Relaxed structures: Fm-3m Pt(100) on Fm-3m NdSb(100)

13 cells of Pt(100) on 5 of NdSb(100), with [05-1] along [01-3]; the film is strained by +0.6% and +0.6% in the plane and −1.0% along its normal. The learned potential PET-MAD placed the film on the substrate, for up to three pairs of terminations. DFT then relaxed up to 6 Å on each side of the interface, with the rest of the substrate held and the rest of the film rigid, and the same atoms of each slab alone.

The interface (Nd20Pt78Sb20), relaxed in r2SCAN+rVV10:
118
Lattice="4.5158 9.0317 0 -9.0317 4.5158 0 0 0 35.84" pbc="T T F"
Sb -0.003 0.017 6.976
Sb -4.519 4.532 6.976
Sb -0.003 4.532 6.976
Sb -4.519 9.048 6.976
Sb -0.003 9.048 6.976
Nd -2.258 2.276 7.131
Nd -6.774 6.792 7.131
Nd -2.258 6.792 7.131
Nd 2.258 6.792 7.131
Nd -2.258 11.307 7.131
Nd 0 0.011 10.29
Sb -2.262 2.27 10.307
Nd -4.516 4.527 10.29
Nd 0 4.527 10.29
Sb -6.778 6.786 10.307
Sb -2.262 6.786 10.307
Sb 2.254 6.786 10.307
Nd -4.516 9.043 10.29
Nd 0 9.043 10.29
Sb -2.262 11.302 10.307
Sb -0.001 4.52 13.444
Nd -2.259 11.294 13.399
Nd -2.24 2.235 13.516
Sb -8.994 4.518 13.464
Sb -4.519 4.481 13.464
Nd -6.748 6.797 13.517
Nd -2.286 6.759 13.516
Nd 2.239 6.805 13.517
Sb -0.04 9.038 13.464
Sb -4.515 9.075 13.464
Nd -4.419 4.233 16.634
Nd -8.753 4.607 16.636
Nd -0.275 8.928 16.634
Nd -4.613 9.303 16.635
Sb -2.181 1.98 16.735
Nd -0.001 4.514 16.65
Sb -2.532 6.694 16.738
Sb -6.502 6.845 16.738
Sb 2.185 7.041 16.74
Sb -2.256 11.28 17.34
Pt -1.113 0.687 19.041
Pt -2.434 3.257 18.988
Pt -6.272 4.269 18.99
Pt -3.814 5.617 19.042
Pt 2.436 5.747 18.986
Pt -7.785 6.582 18.989
Pt -1.243 6.937 18.986
Pt -5.213 7.905 19.038
Pt 1.115 8.32 19.039
Pt -2.755 9.254 18.987
Pt -0.233 10.777 18.989
Pt -4.28 11.776 18.988
Pt 0.002 4.501 19.356
Pt -4.349 3.658 21.023
Pt -8.185 4.667 21.023
Pt -5.75 6.019 21.021
Pt -3.278 7.503 21.02
Pt 3.001 7.782 21.02
Pt -0.843 8.852 21.022
Pt -4.679 9.863 21.021
Pt 1.517 10.254 21.021
Pt -2.256 11.275 20.988
Pt -0.547 2.538 21.068
Pt 1.966 3.954 21.067
Pt -1.962 5.051 21.068
Pt 0.55 6.466 21.067
Pt -1.052 0.677 22.978
Pt -2.446 3.103 22.981
Pt -6.262 4.141 22.972
Pt 0.002 4.502 22.962
Pt -3.823 5.556 22.978
Pt 2.45 5.901 22.981
Pt -7.631 6.57 22.981
Pt -1.397 6.95 22.981
Pt -5.205 7.965 22.978
Pt 1.055 8.326 22.978
Pt -2.767 9.379 22.971
Pt -0.359 10.765 22.972
Pt -4.153 11.786 22.972
Pt -0.519 2.591 24.902
Pt -4.34 3.634 24.902
Pt 1.912 3.981 24.902
Pt -8.161 4.676 24.902
Pt -1.909 5.023 24.902
Pt -5.73 6.065 24.902
Pt 0.523 6.413 24.902
Pt -3.298 7.455 24.902
Pt 2.954 7.802 24.902
Pt -0.867 8.844 24.902
Pt -4.688 9.886 24.902
Pt 1.565 10.234 24.902
Pt -2.256 11.276 24.902
Pt -1.04 0.68 26.843
Pt -2.429 3.112 26.843
Pt -6.25 4.154 26.843
Pt 0.003 4.501 26.843
Pt -3.819 5.543 26.843
Pt 2.434 5.891 26.843
Pt -7.64 6.586 26.843
Pt -1.387 6.933 26.843
Pt -5.208 7.975 26.843
Pt 1.045 8.322 26.843
Pt -2.776 9.364 26.843
Pt -0.345 10.754 26.843
Pt -4.166 11.796 26.843
Pt -0.52 2.592 28.735
Pt -4.341 3.634 28.735
Pt 1.912 3.981 28.735
Pt -8.162 4.676 28.735
Pt -1.909 5.023 28.735
Pt -5.73 6.065 28.735
Pt 0.522 6.413 28.735
Pt -3.299 7.455 28.735
Pt 2.954 7.802 28.735
Pt -0.867 8.844 28.735
Pt -4.688 9.886 28.735
Pt 1.564 10.234 28.735
Pt -2.257 11.276 28.735

The strained slab of Fm-3m Pt(100) alone (Pt78), relaxed in r2SCAN+rVV10:
78
Lattice="4.5158 9.0317 0 -9.0317 4.5158 0 0 0 23.04" pbc="T T F"
Pt -1.038 0.676 6.741
Pt -2.427 3.107 6.741
Pt -6.249 4.15 6.742
Pt 0.004 4.497 6.742
Pt -3.817 5.54 6.742
Pt 2.436 5.887 6.741
Pt -7.638 6.581 6.741
Pt -1.386 6.928 6.742
Pt -5.206 7.971 6.742
Pt 1.046 8.318 6.742
Pt -2.775 9.36 6.742
Pt -0.343 10.75 6.741
Pt -4.165 11.792 6.742
Pt -0.517 2.586 8.63
Pt -4.338 3.628 8.63
Pt 1.915 3.976 8.63
Pt -8.159 4.67 8.63
Pt -1.907 5.017 8.63
Pt -5.728 6.06 8.63
Pt 0.525 6.407 8.63
Pt -3.296 7.449 8.63
Pt 2.957 7.797 8.63
Pt -0.865 8.839 8.63
Pt -4.686 9.881 8.63
Pt 1.567 10.228 8.63
Pt -2.254 11.271 8.63
Pt -1.038 0.675 10.556
Pt -2.428 3.106 10.556
Pt -6.249 4.149 10.556
Pt 0.004 4.496 10.556
Pt -3.817 5.538 10.556
Pt 2.435 5.886 10.556
Pt -7.638 6.58 10.556
Pt -1.386 6.928 10.556
Pt -5.207 7.97 10.556
Pt 1.046 8.318 10.556
Pt -2.775 9.36 10.556
Pt -0.344 10.749 10.556
Pt -4.165 11.791 10.556
Pt -0.517 2.586 12.489
Pt -4.338 3.628 12.489
Pt 1.915 3.975 12.489
Pt -8.159 4.67 12.489
Pt -1.906 5.017 12.489
Pt -5.728 6.059 12.489
Pt 0.525 6.407 12.489
Pt -3.296 7.449 12.489
Pt 2.957 7.796 12.489
Pt -0.864 8.838 12.489
Pt -4.685 9.88 12.489
Pt 1.567 10.228 12.489
Pt -2.254 11.27 12.489
Pt -1.037 0.674 14.43
Pt -2.427 3.106 14.43
Pt -6.248 4.148 14.43
Pt 0.005 4.495 14.43
Pt -3.816 5.537 14.43
Pt 2.436 5.885 14.43
Pt -7.637 6.58 14.43
Pt -1.385 6.927 14.43
Pt -5.206 7.969 14.43
Pt 1.047 8.316 14.43
Pt -2.774 9.358 14.43
Pt -0.342 10.748 14.43
Pt -4.164 11.79 14.43
Pt -0.517 2.586 16.322
Pt -4.338 3.628 16.322
Pt 1.914 3.975 16.322
Pt -8.16 4.67 16.322
Pt -1.907 5.017 16.322
Pt -5.728 6.059 16.322
Pt 0.525 6.407 16.322
Pt -3.296 7.449 16.322
Pt 2.956 7.796 16.322
Pt -0.865 8.838 16.322
Pt -4.686 9.88 16.322
Pt 1.567 10.228 16.322
Pt -2.254 11.27 16.322
